Relaxed structures: Pnma Sn2S3(101) on Pm-3m LaAlO3(110)

1 cell of Sn2S3(101) on 3 of LaAlO3(110), with [010] along [001]; the film is strained by +0.5% and −4.1% in the plane and +1.2% along its normal. The learned potential PET-MAD placed the film on the substrate, for up to three pairs of terminations. DFT then relaxed up to 6 Å on each side of the interface, with the rest of the substrate held and the rest of the film rigid, and the same atoms of each slab alone.

The interface (21 Al, 21 La, 63 O, 36 S and 24 Sn atoms), relaxed in r2SCAN+rVV10:
165
Lattice="3.7748 0 0 0 16.0153 0 0 0 57.6" pbc="T T F"
O 1.888 4.324 6.592
O 1.888 9.662 6.592
O 1.888 15 6.592
O 0.001 2.529 7.492
O 0.001 7.867 7.492
O 0.001 13.205 7.492
La 0.001 5.275 7.556
La 0.001 10.613 7.556
La 0.001 15.952 7.556
Al 1.889 2.825 7.666
Al 1.889 8.163 7.666
Al 1.889 13.501 7.666
O 1.889 1.278 8.8
O 1.889 6.617 8.8
O 1.889 11.955 8.8
O 1.887 3.895 9.118
O 1.887 9.234 9.118
O 1.887 14.572 9.118
O 0 0.019 10.276
Al 1.888 0.004 10.275
La 3.773 2.647 10.302
Al 1.888 5.342 10.275
O 0 5.357 10.276
La 3.773 7.986 10.302
O 0 10.696 10.276
Al 1.888 10.68 10.275
La 3.773 13.324 10.302
O 1.888 1.38 11.57
O 1.888 6.718 11.57
O 1.888 12.057 11.57
O 1.89 4.064 11.684
O 1.89 9.403 11.684
O 1.89 14.741 11.684
La 0 0 12.952
O 0 2.669 12.952
Al 1.887 2.669 12.952
La 0 5.338 12.952
O 0 8.008 12.952
Al 1.887 8.008 12.952
La 0 10.677 12.952
O 0 13.346 12.952
Al 1.887 13.346 12.952
O 1.887 1.335 14.287
O 1.887 4.004 14.287
O 1.887 6.673 14.287
O 1.887 9.342 14.287
O 1.887 12.011 14.287
O 1.887 14.681 14.287
O 0 0 15.621
Al 1.887 0 15.621
La 0 2.669 15.621
O 0 5.338 15.621
Al 1.887 5.338 15.621
La 0 8.008 15.621
O 0 10.677 15.621
Al 1.887 10.677 15.621
La 0 13.346 15.621
O 1.887 1.335 16.956
O 1.887 4.004 16.956
O 1.887 6.673 16.956
O 1.887 9.342 16.956
O 1.887 12.011 16.956
O 1.887 14.681 16.956
La 0 0 18.29
O 0 2.669 18.29
Al 1.887 2.669 18.29
La 0 5.338 18.29
O 0 8.008 18.29
Al 1.887 8.008 18.29
La 0 10.677 18.29
O 0 13.346 18.29
Al 1.887 13.346 18.29
O 1.887 14.759 19.549
O 1.887 4.071 19.567
O 1.887 9.411 19.557
O 1.887 1.4 19.695
O 1.887 6.727 19.7
O 1.887 12.072 19.693
La 0 2.673 20.945
La 0 13.302 20.934
O 0 0.047 20.98
Al 1.887 0.007 20.955
Al 1.887 5.344 20.995
O 0 5.356 20.994
La 0 7.996 20.959
O 0 10.697 20.969
Al 1.887 10.668 20.989
O 1.887 3.875 22.135
O 1.887 9.205 22.122
O 1.887 14.587 22.104
O 1.887 1.25 22.496
O 1.887 6.585 22.498
O 1.887 11.921 22.456
Al 1.887 13.463 23.493
Al 1.887 2.82 23.593
Al 1.887 8.16 23.58
O 3.774 13.296 23.599
La 3.774 15.982 23.647
O 0 2.526 23.742
O 0 7.875 23.744
La 0 5.299 23.763
La 0 10.645 23.834
O 1.887 4.284 24.681
O 1.887 9.625 24.663
O 1.887 14.936 24.654
Sn 1.884 13.383 26.364
S 3.771 14.921 27.164
Sn 1.881 2.629 27.685
S 1.881 5.199 27.974
S 1.882 12.3 28.787
S 3.769 2.569 29.491
Sn 3.769 13.878 29.51
Sn 3.768 5.092 29.766
S 3.768 7.565 30.015
S 1.881 15.502 30.3
S 1.881 4.982 31.606
S 1.881 10.034 31.64
Sn 1.881 7.565 31.84
S 3.768 12.858 31.803
Sn 1.881 14.415 32.645
Sn 3.769 10.38 33.425
S 3.768 15.874 33.528
S 3.768 7.682 33.617
Sn 1.878 2.525 33.655
S 3.767 3.932 34.836
S 1.879 13.096 34.772
S 1.88 9.347 36.003
Sn 3.767 14.502 35.958
S 1.88 1.156 36.085
Sn 1.878 6.638 36.197
Sn 3.767 2.631 36.984
Sn 3.769 9.48 37.735
S 3.769 12.001 37.702
S 1.88 4.126 37.959
S 3.767 7.021 38.016
S 3.768 1.492 39.301
S 1.881 14.62 39.252
Sn 1.883 12.161 39.535
S 1.881 9.64 39.567
Sn 1.88 2.984 40.279
Sn 3.769 14.982 41.078
S 3.768 4.461 41.181
Sn 1.878 7.127 41.307
S 3.768 12.284 41.27
S 1.879 1.682 42.424
S 3.767 8.533 42.489
Sn 3.767 3.088 43.611
S 1.88 5.758 43.738
S 1.88 13.949 43.656
Sn 1.878 11.24 43.85
Sn 3.768 7.224 44.627
S 3.77 0.623 45.38
Sn 3.771 14.081 45.415
S 1.882 8.766 45.546
S 3.764 11.605 45.626
S 1.885 3.233 46.959
S 3.766 6.186 47.003
Sn 1.886 0.704 47.219
S 1.88 14.21 47.212
Sn 1.882 7.756 47.858
Sn 3.772 3.521 48.727
S 3.769 9.305 48.746
S 3.772 0.872 48.944
S 1.889 6.564 50.142
Sn 0.002 8.103 51.042

The strained slab of Pnma Sn2S3(101) alone (36 S and 24 Sn atoms), relaxed in r2SCAN+rVV10:
60
Lattice="3.7748 0 0 0 16.0153 0 0 0 38.4" pbc="T T F"
Sn 1.88 13.549 6.805
S 3.768 15.103 7.683
S 1.877 4.805 8.897
Sn 1.876 2.152 9.123
S 1.879 12.386 9.116
Sn 3.767 13.943 9.971
Sn 3.764 4.977 10.628
S 3.765 7.481 10.619
S 1.879 15.519 10.815
S 3.763 2.453 10.888
S 1.877 10.088 12.195
S 3.765 12.918 12.279
Sn 1.877 7.621 12.425
S 1.876 5.062 12.459
Sn 1.877 14.462 13.212
Sn 3.765 10.437 13.993
S 3.764 15.931 14.095
Sn 1.874 2.582 14.222
S 3.764 7.739 14.185
S 1.875 13.153 15.339
S 3.763 3.989 15.404
Sn 3.763 14.559 16.526
S 1.876 9.404 16.571
S 1.876 1.213 16.653
Sn 1.874 6.695 16.765
Sn 3.763 2.688 17.551
Sn 3.765 9.537 18.303
S 3.765 12.058 18.27
S 1.876 4.183 18.527
S 3.763 7.078 18.584
S 1.877 14.677 19.82
S 3.764 1.549 19.869
S 1.877 9.697 20.135
Sn 1.878 12.218 20.102
Sn 1.876 3.041 20.847
Sn 3.765 15.039 21.646
S 3.764 4.518 21.748
S 3.764 12.341 21.838
Sn 1.874 7.184 21.875
S 1.875 1.739 22.992
S 3.763 8.59 23.056
Sn 3.763 3.145 24.178
S 1.876 14.006 24.224
S 1.876 5.814 24.306
Sn 1.874 11.297 24.418
Sn 3.764 7.281 25.195
S 3.766 0.68 25.948
Sn 3.766 14.138 25.983
S 1.878 8.822 26.113
S 3.76 11.662 26.193
S 1.881 3.29 27.527
S 3.762 6.243 27.57
Sn 1.882 0.76 27.786
S 1.876 14.267 27.779
Sn 1.878 7.812 28.426
Sn 3.767 3.578 29.295
S 3.765 9.362 29.314
S 3.768 0.929 29.512
S 1.885 6.621 30.71
Sn 3.773 8.159 31.61
